Relaxed structures from a DFT study of interstitial H in amorphous In-Ga-Zn oxide (In:Ga:Zn = 5:1:6)

They can include metastable forms and reference structures, such as a clean host or a free molecule. Learned potentials proposed many of the starting structures, and made any amorphous part.

A periodic cell (Ga6HIn30O90Zn36, charge +1), relaxed in r2SCAN:
163
Lattice="12.7285 0 0 0 12.7285 0 0 0 12.7285" pbc="T T T"
O 8.211 2.988 0.045
In 4.818 4.991 0.247
O 5.234 7.13 0.232
O 0.099 5.454 0.307
Ga 12.469 7.312 0.278
O 11.726 2.409 0.431
Zn 11.262 4.332 0.434
O 8.3 5.901 0.382
In 7.051 10.46 0.434
Zn 3.957 1.219 0.926
O 2.756 5.591 1.043
Zn 9.223 7.452 0.977
O 11.957 10.015 1.001
O 3.395 8.985 1.142
O 9.017 10.543 1.295
O 2.108 1.257 1.411
In 10.757 11.73 1.432
O 9.707 0.872 1.515
Zn 1.367 12.134 1.542
O 5.736 1.407 1.746
In 8.221 4.337 1.808
Zn 5.183 8.375 1.773
O 0.492 7.719 1.939
O 5.972 4.583 2.05
In 7.716 0.701 2.105
O 10.278 4.095 2.095
O 12.355 0.189 2.246
In 1.035 5.543 2.291
Zn 1.881 9.01 2.342
O 6.472 9.718 2.314
In 11.262 2.121 2.516
O 9.95 8.033 2.681
Zn 11.749 9 2.741
O 0.296 3.439 2.912
Zn 8.62 9.553 2.899
O 1.482 10.816 2.971
O 7.811 2.672 3.086
O 5.095 7.216 3.335
In 1.827 2.106 3.435
In 5.63 2.818 3.398
Ga 6.217 5.814 3.456
O 8.046 5.811 3.463
O 10.774 10.961 3.642
O 7.873 12.083 3.605
O 12.038 6.174 3.655
O 3.583 3.095 3.806
Zn 12.649 11.877 3.932
O 4.551 11.97 3.869
In 9.994 6.342 4.06
O 1.797 5.637 4.218
In 6.332 10.788 4.242
O 2.392 8.58 4.277
O 1.633 0.345 4.446
O 10.419 1.507 4.41
Zn 9.568 12.488 4.419
Zn 9.115 3.002 4.488
In 3 10.778 4.454
Zn 0.73 7.314 4.747
Ga 4.066 7.877 4.71
In 12.489 4.501 4.837
O 5.552 4.691 4.802
O 12.347 8.996 4.831
O 8.177 9.519 4.793
O 6.092 1.555 4.997
O 10.407 4.413 5.112
In 3.34 4.684 5.208
O 4.795 9.51 5.157
In 10.349 9.796 5.445
Zn 4.77 0.281 5.492
O 1.095 3.088 5.526
O 9.957 7.627 5.814
O 12.492 11.863 5.943
O 3.893 6.629 6.011
O 8.076 3.501 6.173
Ga 1.552 0.26 6.275
H 0.812 2.577 6.317
Zn 8.064 8.226 6.256
O 6.111 11.611 6.289
O 9.66 11.715 6.282
O 0.137 6.073 6.4
Ga 6.979 2.017 6.49
In 0.535 9.995 6.524
O 2.342 11.221 6.504
In 6.346 4.855 6.711
O 3.396 0.892 6.753
Zn 9.96 3.74 6.913
In 11.183 0.37 7.139
O 7.455 6.605 7.119
Zn 5.332 10.04 7.098
O 3.016 4.241 7.243
O 0.472 1.223 7.445
In 11.372 7.17 7.352
Zn 3.01 7.631 7.417
O 5.768 2.972 7.498
O 11.336 9.36 7.489
In 7.877 11.562 7.486
O 7.805 0.875 7.629
Zn 1.284 5.106 7.621
Zn 3.86 2.508 7.696
O 1.396 8.636 7.708
O 7.587 9.505 7.686
O 10.38 2.153 7.906
O 10.325 5.348 7.998
O 4.588 8.574 8.024
Zn 3.424 12.174 8.144
Zn 6.075 7.386 8.398
O 5.575 5.51 8.595
Zn 8.487 5.738 8.555
O 2.154 6.471 8.84
O 0.414 3.89 8.893
O 10.973 11.961 8.905
O 4.802 11.229 9.008
In 8.675 1.881 9.201
Ga 11.189 10.167 9.197
O 8.076 3.881 9.332
In 3.666 5.167 9.303
In 0.955 1.961 9.413
O 2.568 0.601 9.455
O 11.927 6.99 9.483
O 4.107 3.152 9.558
Zn 6.079 3.563 9.587
In 11.551 4.866 9.655
Zn 7.915 9.499 9.68
In 1.196 8.199 9.771
O 7.673 11.505 9.831
Zn 4.711 9.405 9.883
O 6.397 8.348 10.073
O 9.82 9.337 10.139
O 0.004 9.933 10.195
O 8.642 6.524 10.309
O 6.612 1.587 10.359
Zn 10.305 7.471 10.547
In 5.743 12.283 10.578
Zn 11.358 12.704 10.66
O 9.714 1.172 10.813
O 3.117 8.942 10.825
O 0.324 0.707 11.026
Zn 3.537 2.2 11.082
Zn 2.153 12.466 11.096
O 10.544 4.347 11.327
In 8.458 4.608 11.35
O 3.373 5.626 11.309
Zn 8.73 12.245 11.318
O 1.721 2.956 11.409
O 6.319 4.914 11.378
In 6.916 7.092 11.659
O 4.101 0.413 11.794
O 1.022 7.979 11.911
O 5.4 10.557 11.864
O 10.453 11.551 11.965
Zn 0.314 10.04 12.12
Zn 1.858 4.679 12.196
Zn 9.975 9.652 12.3
In 6.404 1.987 12.402
In 3.1 7.446 12.386
O 10.782 7.716 12.447
Zn 3.558 10.323 12.389
O 8.067 8.685 12.485
O 1.838 11.26 12.535
Zn 9.924 1.937 12.554
Zn 0.733 1.83 12.674
O 4.539 2.95 12.653
O 7.304 12.625 12.698

A periodic cell (Ga6HIn30O90Zn36, charge +1), relaxed in HSE06:
163
Lattice="12.7285 0 0 0 12.7285 0 0 0 12.7285" pbc="T T T"
O 8.194 2.993 0.036
In 4.835 4.994 0.235
O 5.241 7.123 0.229
O 0.1 5.454 0.325
Ga 12.479 7.309 0.279
O 11.715 2.401 0.423
Zn 11.264 4.325 0.429
O 8.303 5.892 0.385
In 7.059 10.465 0.448
Zn 3.955 1.237 0.912
O 2.76 5.593 1.037
Zn 9.227 7.448 0.97
O 11.944 10.014 0.988
O 3.398 8.966 1.137
O 9.02 10.538 1.298
O 2.108 1.269 1.422
In 10.747 11.729 1.422
O 9.694 0.863 1.508
Zn 1.375 12.142 1.558
O 5.735 1.415 1.751
In 8.22 4.332 1.801
Zn 5.188 8.366 1.774
O 0.491 7.725 1.94
In 7.714 0.714 2.117
O 10.263 4.06 2.08
O 5.969 4.586 2.052
O 12.336 0.172 2.228
In 1.041 5.55 2.286
Zn 1.887 9.015 2.343
O 6.471 9.727 2.314
In 11.258 2.108 2.499
O 9.94 8.024 2.687
Zn 11.729 9 2.727
O 0.292 3.442 2.907
Zn 8.628 9.556 2.909
O 1.5 10.824 2.988
O 7.793 2.682 3.078
O 5.129 7.22 3.346
In 1.827 2.134 3.435
In 5.622 2.825 3.395
Ga 6.231 5.805 3.457
O 8.059 5.797 3.462
O 12.028 6.174 3.649
O 10.774 10.945 3.65
O 7.861 12.096 3.607
O 3.58 3.112 3.814
O 4.543 11.946 3.886
Zn 12.649 11.882 3.932
In 9.992 6.35 4.071
O 1.788 5.632 4.205
In 6.335 10.79 4.239
O 2.419 8.585 4.265
O 1.581 0.395 4.444
O 10.399 1.51 4.366
Zn 9.57 12.478 4.421
Zn 9.116 3.015 4.468
In 3.011 10.75 4.465
Zn 0.722 7.31 4.741
Ga 4.086 7.879 4.703
In 12.479 4.509 4.819
O 5.554 4.708 4.811
O 8.193 9.529 4.804
O 12.359 8.998 4.854
O 6.074 1.579 5.002
O 10.41 4.421 5.109
In 3.341 4.708 5.2
O 4.819 9.502 5.159
Zn 4.778 0.277 5.491
O 1.053 3.106 5.541
In 10.363 9.797 5.453
O 9.963 7.629 5.819
O 3.868 6.641 5.996
O 12.486 11.848 5.953
O 8.078 3.497 6.169
Ga 1.553 0.267 6.264
H 0.76 2.576 6.308
Zn 8.073 8.231 6.271
O 6.122 11.61 6.282
O 9.665 11.712 6.294
O 0.131 6.077 6.401
Ga 6.979 2.023 6.487
In 0.536 9.993 6.536
O 2.333 11.226 6.475
In 6.355 4.854 6.709
O 3.394 0.889 6.751
Zn 9.966 3.725 6.904
O 7.46 6.596 7.129
Zn 5.358 10.027 7.095
In 11.198 0.34 7.164
O 3.014 4.249 7.218
In 11.367 7.154 7.35
O 0.472 1.209 7.449
Zn 3.015 7.638 7.425
O 5.778 2.983 7.494
O 11.344 9.341 7.495
In 7.876 11.57 7.472
O 7.782 0.876 7.636
Zn 1.275 5.085 7.62
Zn 3.865 2.526 7.672
O 1.426 8.681 7.741
O 7.581 9.523 7.685
O 10.363 2.116 7.883
O 10.329 5.332 7.997
O 4.603 8.567 8.025
Zn 3.418 12.192 8.153
Zn 6.08 7.376 8.414
O 5.561 5.507 8.578
Zn 8.494 5.72 8.565
O 2.151 6.464 8.835
O 0.396 3.876 8.906
O 11.003 11.936 8.914
O 4.787 11.236 9.021
In 8.674 1.876 9.191
Ga 11.198 10.143 9.204
O 8.076 3.863 9.347
In 3.667 5.175 9.299
In 0.951 1.955 9.411
O 2.562 0.62 9.458
O 4.104 3.17 9.543
O 11.916 6.975 9.472
Zn 6.077 3.558 9.58
In 11.544 4.866 9.652
Zn 7.912 9.514 9.678
In 1.2 8.189 9.775
O 7.665 11.513 9.829
Zn 4.708 9.4 9.873
O 6.403 8.347 10.082
O 9.82 9.332 10.139
O 0 9.899 10.208
O 8.641 6.517 10.314
O 6.599 1.568 10.375
Zn 10.303 7.47 10.555
In 5.737 12.277 10.578
Zn 11.349 12.702 10.666
O 9.704 1.177 10.801
O 3.127 8.928 10.835
O 0.319 0.715 11.015
Zn 3.549 2.216 11.07
Zn 2.156 12.488 11.109
O 10.536 4.366 11.318
O 3.381 5.628 11.303
Zn 8.715 12.259 11.319
O 1.729 2.957 11.413
In 8.452 4.612 11.354
O 6.326 4.944 11.374
In 6.923 7.098 11.663
O 4.1 0.425 11.788
O 1.035 7.956 11.907
O 5.414 10.581 11.885
O 10.437 11.558 11.968
Zn 0.339 10.036 12.127
Zn 1.87 4.682 12.195
Zn 9.984 9.653 12.304
In 6.408 1.968 12.408
In 3.113 7.436 12.384
Zn 3.568 10.307 12.395
O 10.793 7.711 12.453
O 8.062 8.687 12.496
O 1.851 11.264 12.542
Zn 9.903 1.935 12.555
O 4.566 2.959 12.641
Zn 0.726 1.841 12.668
O 7.308 12.627 12.724

A periodic cell (Ga6In30O90Zn36), relaxed in r2SCAN:
162
Lattice="12.7285 0 0 0 12.7285 0 0 0 12.7285" pbc="T T T"
O 7.318 12.632 0.007
O 8.209 2.993 0.052
O 5.22 7.141 0.233
In 4.824 5.004 0.277
O 0.088 5.471 0.322
Ga 12.45 7.331 0.3
O 11.719 2.392 0.44
O 8.309 5.915 0.402
Zn 11.276 4.321 0.453
In 7.015 10.472 0.452
Zn 3.976 1.208 0.929
Zn 9.192 7.489 1.011
O 2.746 5.588 1.06
O 3.346 8.99 1.135
O 12.075 10.085 1.067
O 9.007 10.521 1.291
O 2.107 1.211 1.368
In 10.761 11.714 1.444
O 9.719 0.86 1.525
Zn 1.306 12.081 1.51
O 5.747 1.405 1.748
In 8.237 4.341 1.823
Zn 5.145 8.385 1.777
O 0.479 7.724 1.955
In 7.724 0.688 2.101
O 10.287 4.081 2.106
O 6.008 4.591 2.058
O 12.35 0.176 2.305
In 1.023 5.561 2.31
O 6.3 9.821 2.273
Zn 1.853 9.04 2.364
In 11.256 2.111 2.534
O 9.997 8.012 2.688
Zn 11.78 9.017 2.805
O 0.288 3.421 2.904
Zn 8.851 9.683 3.015
O 1.49 10.868 3.021
O 7.84 2.659 3.097
In 1.866 2.109 3.316
O 5.106 7.195 3.32
In 5.671 2.814 3.402
Ga 6.243 5.81 3.479
O 8.08 5.785 3.509
O 10.637 10.866 3.602
O 7.835 12.098 3.621
O 3.627 3.082 3.714
O 12.084 6.116 3.7
O 4.538 12.036 3.88
Zn 12.698 11.972 4.021
In 10.048 6.332 4.083
O 1.838 5.634 4.212
O 2.377 8.551 4.248
In 6.309 10.759 4.231
O 10.425 1.47 4.422
Zn 9.523 12.476 4.446
Zn 9.144 2.994 4.512
In 3.014 10.811 4.456
O 1.537 0.467 4.567
Ga 4.039 7.838 4.677
O 5.552 4.68 4.811
Zn 0.755 7.292 4.771
O 8.116 9.544 4.783
In 12.594 4.425 4.885
O 12.418 8.979 4.854
O 6.077 1.601 5.051
O 10.493 4.359 5.133
O 4.753 9.493 5.068
In 3.308 4.593 5.222
Zn 4.747 0.322 5.507
O 1.378 3.091 5.479
In 10.508 9.9 5.566
O 10.036 7.664 5.796
O 12.209 11.602 5.881
O 3.887 6.599 5.996
Ga 1.572 1.37 6.177
O 8.107 3.516 6.179
Zn 8.148 8.264 6.222
O 5.979 11.584 6.305
O 9.556 11.74 6.306
O 0.18 6.002 6.43
Ga 7 2.052 6.523
In 0.688 10.048 6.529
O 2.631 10.99 6.559
O 3.371 1.081 6.748
In 6.341 4.914 6.712
Zn 9.995 3.731 6.937
Zn 4.777 10.215 7.001
In 11.159 0.299 7.145
O 7.505 6.633 7.075
O 3.092 4.275 7.314
In 11.441 7.18 7.342
Zn 2.996 7.586 7.406
O 0.402 1.084 7.547
O 11.383 9.341 7.538
In 7.747 11.504 7.462
O 5.839 3.043 7.561
O 7.718 0.838 7.66
Zn 1.331 5.067 7.675
O 1.334 8.542 7.681
O 7.797 9.456 7.737
Zn 3.96 2.565 7.828
O 10.341 2.104 7.896
O 10.332 5.369 7.994
O 4.546 8.608 7.99
Zn 3.151 12.252 8.064
Zn 6.14 7.543 8.283
O 5.644 5.632 8.602
Zn 8.488 5.765 8.55
O 0.375 3.883 8.904
O 2.167 6.462 8.881
O 10.95 11.938 8.934
O 4.589 11.305 9.001
In 8.65 1.853 9.199
Ga 11.199 10.151 9.214
In 3.76 5.255 9.332
In 0.871 1.966 9.448
O 8.126 3.886 9.366
O 2.574 0.736 9.469
O 11.934 6.998 9.504
O 4.196 3.239 9.646
Zn 6.145 3.628 9.636
In 11.533 4.894 9.662
Zn 7.936 9.508 9.707
In 1.203 8.196 9.777
Zn 4.685 9.444 9.841
O 7.611 11.505 9.847
O 6.375 8.387 10.049
O 9.836 9.347 10.191
O 0.028 9.942 10.198
O 8.645 6.54 10.314
O 6.615 1.579 10.368
In 5.676 12.298 10.509
Zn 10.313 7.477 10.567
Zn 11.338 12.687 10.675
O 9.701 1.164 10.821
O 3.113 8.923 10.815
O 0.311 0.683 11.046
Zn 3.52 2.256 11.102
Zn 2.193 12.511 11.092
O 10.559 4.361 11.348
O 3.378 5.63 11.337
Zn 8.695 12.245 11.319
O 1.694 2.974 11.428
In 8.477 4.634 11.378
O 6.328 4.944 11.388
In 6.887 7.113 11.627
O 4.097 0.451 11.785
O 5.381 10.592 11.833
O 1.006 7.979 11.921
O 10.433 11.55 11.987
Zn 0.317 10.043 12.119
Zn 1.849 4.695 12.211
Zn 9.903 9.661 12.28
In 6.404 1.973 12.405
In 3.082 7.448 12.397
Zn 3.559 10.314 12.378
O 10.77 7.763 12.471
O 8.022 8.689 12.488
O 1.851 11.273 12.506
Zn 9.911 1.927 12.563
Zn 0.722 1.821 12.674
O 4.546 2.963 12.682

A periodic cell (Ga6HIn30O90Zn36, charge -1), relaxed in r2SCAN:
163
Lattice="12.7285 0 0 0 12.7285 0 0 0 12.7285" pbc="T T T"
O 4.454 3.05 0.036
O 8.165 2.97 0.033
O 7.362 12.563 0.007
O 5.235 7.175 0.27
Ga 12.448 7.204 0.32
O 11.761 2.261 0.379
Zn 11.335 4.199 0.394
In 4.854 5.042 0.363
O 0.119 5.38 0.376
O 8.373 5.878 0.418
In 7.02 10.44 0.445
Zn 3.974 1.255 0.954
Zn 9.215 7.454 1.04
O 2.766 5.598 1.188
O 3.358 9.046 1.179
O 12.044 10.037 1.179
O 2.111 1.085 1.333
O 9.033 10.466 1.307
Zn 1.276 11.97 1.44
O 9.734 0.828 1.525
In 10.753 11.686 1.478
O 5.783 1.419 1.726
In 8.275 4.3 1.825
Zn 5.165 8.385 1.826
O 0.494 7.671 1.949
O 10.332 3.989 2.044
In 7.727 0.665 2.067
O 6.057 4.579 2.102
O 12.384 0.122 2.317
O 6.331 9.815 2.277
In 1.037 5.525 2.378
In 11.284 2.061 2.513
Zn 1.905 8.938 2.471
O 10.02 7.956 2.728
O 0.307 3.337 2.923
Zn 11.809 8.918 2.861
Zn 8.881 9.642 3.038
O 1.505 10.794 2.997
O 7.896 2.615 3.088
In 1.839 1.957 3.279
In 5.721 2.772 3.396
O 5.194 7.198 3.38
O 8.128 5.74 3.519
Ga 6.289 5.769 3.542
O 3.637 2.908 3.601
O 7.852 12.091 3.609
O 12.128 6.077 3.75
O 10.648 10.864 3.653
O 4.635 12.154 3.84
Zn 12.65 11.871 4.015
In 10.08 6.269 4.139
In 6.316 10.757 4.214
O 1.84 5.46 4.297
O 2.33 8.3 4.282
O 10.504 1.399 4.42
In 3.015 11.068 4.394
Zn 9.189 2.886 4.54
Zn 9.511 12.457 4.479
O 1.612 0.311 4.568
Ga 4.059 7.835 4.694
O 5.502 4.623 4.808
O 8.123 9.528 4.79
In 12.655 4.337 4.926
Zn 0.767 7.206 4.866
O 12.418 8.942 4.884
O 4.644 9.565 4.944
O 6.108 1.671 5.104
In 3.283 4.306 5.148
O 10.579 4.301 5.136
O 1.434 2.927 5.456
Zn 4.856 0.337 5.558
In 10.532 9.889 5.619
O 10.045 7.639 5.826
O 12.23 11.55 5.907
O 4.058 6.619 6.075
Ga 1.677 1.22 6.199
O 8.277 3.434 6.163
Zn 8.14 8.221 6.196
O 5.997 11.53 6.267
O 9.559 11.731 6.353
O 0.219 5.968 6.477
In 0.771 10.011 6.51
O 2.66 10.978 6.473
Ga 6.982 2.243 6.57
O 3.457 1.004 6.762
In 5.706 5.266 6.802
Zn 4.612 10.307 6.931
Zn 10.041 3.695 6.958
O 7.389 6.618 7.005
In 11.213 0.272 7.16
O 3.216 4.278 7.254
In 11.452 7.149 7.365
Zn 3.09 7.607 7.471
In 7.712 11.528 7.47
O 0.471 1.019 7.559
O 5.801 3.254 7.565
O 11.425 9.306 7.581
O 7.619 0.886 7.654
Zn 1.469 5.083 7.689
O 1.384 8.52 7.714
O 7.804 9.433 7.749
O 10.412 2.064 7.953
Zn 3.928 2.546 8.018
O 10.308 5.373 7.992
O 4.57 8.731 7.993
Zn 6.267 7.804 8.273
Zn 3.145 12.35 8.327
Zn 8.388 5.709 8.452
O 0.399 3.915 8.849
O 5.624 5.936 8.767
O 2.249 6.455 8.914
O 11.008 11.902 8.945
H 1.928 11.358 9.04
O 4.715 11.387 8.989
In 8.661 1.824 9.181
Ga 11.227 10.125 9.243
O 2.865 1.312 9.32
In 0.939 2.02 9.423
O 8.165 3.887 9.365
O 11.957 6.989 9.526
Zn 6.23 3.587 9.602
In 11.534 4.872 9.628
In 3.856 5.374 9.574
Zn 8.004 9.546 9.727
O 4.337 3.418 9.804
In 1.232 8.162 9.801
O 7.703 11.53 9.834
Zn 4.68 9.535 9.861
O 6.402 8.515 10.108
O 9.883 9.32 10.228
O 6.733 1.615 10.337
O 8.621 6.528 10.252
O 0.05 9.959 10.304
Zn 1.35 11.66 10.497
In 5.781 12.313 10.522
Zn 10.293 7.419 10.575
Zn 11.286 0.01 10.669
O 9.709 1.168 10.833
O 3.109 8.912 10.825
O 0.354 0.589 10.878
Zn 3.521 2.188 11.061
O 10.571 4.363 11.328
In 8.476 4.639 11.376
O 6.334 5.017 11.441
Zn 8.74 12.236 11.366
O 1.681 2.951 11.455
O 3.322 5.69 11.496
In 6.881 7.129 11.597
O 4.512 0.641 11.846
O 5.357 10.595 11.845
O 0.989 7.922 11.944
O 10.487 11.529 12.01
Zn 9.919 9.633 12.31
Zn 0.29 9.837 12.294
In 6.294 1.982 12.363
Zn 1.921 4.6 12.352
Zn 3.527 10.391 12.366
O 1.761 11.209 12.399
In 3.081 7.5 12.489
O 10.795 7.721 12.478
O 8.047 8.653 12.507
Zn 0.774 1.66 12.588
Zn 9.872 1.925 12.587

A periodic cell (Ga6HIn30O90Zn36, charge -1), relaxed in HSE06:
163
Lattice="12.7285 0 0 0 12.7285 0 0 0 12.7285" pbc="T T T"
O 8.149 2.979 0.021
O 4.482 3.07 0.03
O 7.36 12.558 0.021
O 5.237 7.176 0.27
Ga 12.45 7.196 0.318
O 11.749 2.25 0.369
Zn 11.332 4.189 0.387
In 4.875 5.053 0.366
O 0.115 5.377 0.395
O 8.383 5.861 0.426
In 7.023 10.444 0.452
Zn 3.972 1.279 0.944
Zn 9.216 7.444 1.038
O 2.762 5.604 1.198
O 3.348 9.03 1.176
O 12.019 10.026 1.165
O 2.108 1.089 1.342
O 9.029 10.454 1.322
Zn 1.279 11.972 1.449
O 9.72 0.811 1.515
In 10.738 11.676 1.47
O 5.789 1.426 1.725
In 8.276 4.292 1.823
Zn 5.162 8.379 1.831
O 0.485 7.67 1.946
O 10.318 3.947 2.028
In 7.723 0.667 2.077
O 6.059 4.585 2.109
O 12.361 0.092 2.305
O 6.277 9.855 2.252
In 1.036 5.539 2.38
In 11.28 2.04 2.493
Zn 1.909 8.926 2.483
O 10.013 7.937 2.738
O 0.296 3.318 2.919
Zn 11.793 8.906 2.852
O 1.516 10.788 3.002
O 7.883 2.616 3.078
Zn 8.897 9.634 3.063
In 1.833 1.965 3.278
In 5.72 2.776 3.389
O 5.23 7.207 3.395
O 8.143 5.72 3.527
O 3.637 2.895 3.59
Ga 6.303 5.764 3.551
O 7.839 12.104 3.616
O 12.125 6.071 3.748
O 10.642 10.829 3.678
O 4.638 12.166 3.846
Zn 12.653 11.868 4.018
In 10.082 6.269 4.152
In 6.303 10.757 4.199
O 1.827 5.424 4.288
O 2.337 8.242 4.261
O 10.492 1.388 4.378
In 3.02 11.096 4.378
Zn 9.199 2.885 4.52
Zn 9.509 12.438 4.486
O 1.598 0.322 4.556
Ga 4.07 7.839 4.687
O 5.487 4.638 4.811
O 8.044 9.508 4.762
In 12.659 4.331 4.907
Zn 0.768 7.189 4.871
O 12.444 8.941 4.902
O 4.617 9.581 4.914
O 6.09 1.705 5.11
In 3.277 4.283 5.122
O 10.598 4.303 5.139
O 1.423 2.919 5.444
Zn 4.869 0.345 5.562
In 10.586 9.891 5.645
O 10.05 7.654 5.824
O 12.243 11.533 5.925
O 4.073 6.654 6.083
Ga 1.672 1.22 6.193
O 8.303 3.407 6.155
Zn 8.137 8.234 6.192
O 5.995 11.529 6.263
O 2.652 10.972 6.433
O 9.571 11.712 6.362
O 0.217 5.97 6.484
In 0.796 9.994 6.51
Ga 6.985 2.257 6.567
O 3.446 1.004 6.759
In 5.673 5.291 6.8
Zn 4.592 10.314 6.902
Zn 10.055 3.674 6.953
O 7.38 6.62 7.008
In 11.228 0.243 7.188
O 3.214 4.285 7.205
In 11.441 7.128 7.364
Zn 3.118 7.617 7.498
In 7.707 11.536 7.452
O 0.467 1.029 7.554
O 5.811 3.28 7.555
O 11.439 9.276 7.593
O 7.611 0.891 7.653
Zn 1.475 5.082 7.704
O 7.813 9.454 7.743
O 1.422 8.551 7.751
O 10.404 2.027 7.945
Zn 3.919 2.58 7.996
O 10.307 5.36 7.993
O 4.586 8.764 7.997
Zn 6.274 7.823 8.274
Zn 3.159 12.391 8.355
Zn 8.381 5.698 8.453
O 5.601 5.968 8.75
O 0.388 3.912 8.867
O 2.27 6.448 8.926
H 1.917 11.387 9.026
O 4.706 11.413 9.018
O 11.037 11.875 8.955
In 8.662 1.818 9.175
O 2.861 1.362 9.308
Ga 11.246 10.099 9.251
In 0.934 2.02 9.418
O 8.164 3.872 9.376
O 11.952 6.975 9.518
Zn 6.233 3.546 9.58
In 11.526 4.873 9.626
In 3.886 5.407 9.618
Zn 8.012 9.565 9.717
O 4.339 3.45 9.787
In 1.243 8.155 9.808
O 7.695 11.542 9.831
Zn 4.686 9.549 9.863
O 6.415 8.525 10.112
O 9.891 9.315 10.23
O 6.736 1.609 10.347
O 8.617 6.523 10.253
O 0.064 9.945 10.311
Zn 1.332 11.659 10.502
In 5.783 12.316 10.537
Zn 10.289 7.415 10.581
Zn 11.274 0.004 10.675
O 9.701 1.168 10.824
O 3.12 8.894 10.835
O 0.344 0.6 10.862
Zn 3.532 2.218 11.05
O 10.561 4.384 11.32
In 8.463 4.648 11.376
O 6.334 5.059 11.442
Zn 8.728 12.247 11.366
O 1.69 2.954 11.467
O 3.325 5.692 11.519
In 6.882 7.146 11.595
O 4.522 0.666 11.84
O 0.994 7.905 11.943
O 5.365 10.612 11.853
O 10.469 11.528 12.014
Zn 9.925 9.628 12.319
Zn 0.317 9.825 12.307
In 6.297 1.975 12.369
Zn 1.925 4.601 12.37
Zn 3.533 10.371 12.372
O 1.766 11.209 12.404
In 3.083 7.493 12.499
O 10.799 7.71 12.482
O 8.042 8.655 12.519
Zn 0.767 1.668 12.579
Zn 9.851 1.922 12.587

A periodic cell (Ga6In30O90Zn36), relaxed in r2SCAN:
162
Lattice="12.7285 0 0 0 12.7285 0 0 0 12.7285" pbc="T T T"
O 8.171 2.976 0.036
O 7.338 12.595 0.027
O 5.244 7.148 0.218
In 4.859 5.016 0.309
O 0.134 5.408 0.325
Ga 12.463 7.243 0.281
O 11.733 2.355 0.423
Zn 11.298 4.284 0.417
O 8.32 5.893 0.371
In 7.033 10.447 0.438
Zn 3.985 1.27 0.971
Zn 9.213 7.445 1.021
O 2.769 5.601 1.12
O 3.351 9.009 1.133
O 11.987 10.021 1.078
O 2.115 1.152 1.341
O 9.01 10.506 1.334
O 9.737 0.855 1.536
In 10.752 11.709 1.461
Zn 1.32 12.037 1.474
O 5.776 1.439 1.744
In 8.256 4.317 1.807
Zn 5.158 8.383 1.77
O 0.513 7.705 1.913
In 7.729 0.684 2.075
O 10.314 4.067 2.076
O 6.047 4.601 2.071
O 12.385 0.144 2.299
In 1.04 5.554 2.326
O 6.274 9.845 2.251
Zn 1.914 8.98 2.438
In 11.281 2.103 2.522
O 10.022 7.97 2.7
Zn 11.803 8.939 2.809
O 0.316 3.384 2.91
Zn 8.894 9.642 3.038
O 1.515 10.829 3.005
O 7.886 2.639 3.095
In 1.861 2.023 3.287
O 5.16 7.221 3.339
In 5.719 2.811 3.393
Ga 6.284 5.813 3.494
O 8.12 5.789 3.478
O 3.639 3.01 3.578
O 10.657 10.877 3.633
O 12.127 6.117 3.708
O 7.826 12.151 3.651
O 4.609 12.147 3.875
Zn 12.663 11.915 4.007
In 10.078 6.289 4.106
O 1.85 5.57 4.24
In 6.321 10.765 4.2
O 2.346 8.427 4.293
O 10.518 1.429 4.422
In 3.013 11.03 4.442
Zn 9.207 2.93 4.516
Zn 9.528 12.478 4.451
O 1.63 0.371 4.576
Ga 4.063 7.87 4.674
O 5.535 4.673 4.785
Zn 0.766 7.26 4.815
O 8.101 9.527 4.772
In 12.656 4.394 4.887
O 12.42 8.969 4.853
O 4.673 9.577 4.997
O 6.02 1.757 5.15
O 10.586 4.339 5.125
In 3.31 4.452 5.094
O 1.449 3.013 5.444
Zn 4.877 0.332 5.565
In 10.544 9.905 5.604
O 10.046 7.662 5.817
O 12.26 11.582 5.892
O 4.067 6.621 6.025
O 8.297 3.476 6.141
Ga 1.647 1.307 6.182
Zn 8.149 8.253 6.22
O 6.019 11.555 6.281
O 9.586 11.75 6.316
O 0.219 6.003 6.442
In 0.761 10.01 6.492
Ga 7.024 2.271 6.552
O 2.669 11.029 6.559
O 3.434 1.075 6.813
In 5.768 5.296 6.772
Zn 10.071 3.698 6.942
Zn 4.747 10.245 6.965
In 11.213 0.303 7.13
O 7.413 6.639 7.066
O 3.216 4.332 7.207
In 11.445 7.158 7.354
O 0.468 1.078 7.549
Zn 3.132 7.578 7.468
In 7.764 11.551 7.456
O 7.63 0.903 7.628
O 5.878 3.309 7.576
Zn 1.427 5.079 7.645
O 11.495 9.325 7.564
O 1.475 8.576 7.702
O 7.894 9.48 7.745
Zn 4.049 2.62 7.762
O 10.403 2.074 7.945
O 10.359 5.361 7.999
O 4.627 8.672 8.006
Zn 3.201 12.255 8.117
Zn 6.274 7.697 8.356
Zn 8.443 5.673 8.454
O 5.537 5.841 8.767
O 0.471 3.891 8.891
O 2.225 6.447 8.874
O 10.99 11.923 8.905
O 4.679 11.319 8.97
In 8.637 1.846 9.17
Ga 11.32 10.167 9.228
O 8.147 3.887 9.351
In 0.928 1.957 9.463
In 3.739 5.207 9.48
O 11.986 7.017 9.504
O 2.465 0.488 9.621
O 4.132 3.164 9.632
Zn 6.152 3.611 9.644
In 11.597 4.886 9.639
Zn 8.077 9.556 9.712
In 1.275 8.203 9.764
O 7.682 11.537 9.824
Zn 4.74 9.484 9.883
O 6.477 8.5 10.107
O 8.637 6.523 10.243
O 9.982 9.342 10.214
O 0.24 10.159 10.207
O 6.667 1.629 10.308
In 5.744 12.297 10.482
Zn 11.189 0.003 10.639
Zn 10.307 7.426 10.554
Zn 1.443 11.94 10.668
O 9.635 1.19 10.84
O 3.137 8.909 10.81
O 0.162 0.697 10.995
Zn 3.507 2.07 11.09
O 10.588 4.389 11.32
In 8.487 4.613 11.348
O 1.72 2.894 11.427
O 6.322 4.932 11.368
O 3.332 5.632 11.42
Zn 8.687 12.248 11.369
In 6.924 7.107 11.604
O 5.384 10.571 11.81
O 4.502 0.582 11.866
O 0.983 7.976 11.892
O 10.424 11.543 12.005
Zn 0.347 9.905 12.239
Zn 1.918 4.581 12.301
Zn 9.963 9.634 12.335
In 6.318 1.945 12.36
In 3.086 7.461 12.428
Zn 3.562 10.376 12.368
O 10.788 7.692 12.463
O 8.078 8.671 12.497
O 1.815 11.239 12.464
Zn 0.722 1.725 12.638
Zn 9.887 1.937 12.584
O 4.474 3.025 12.699
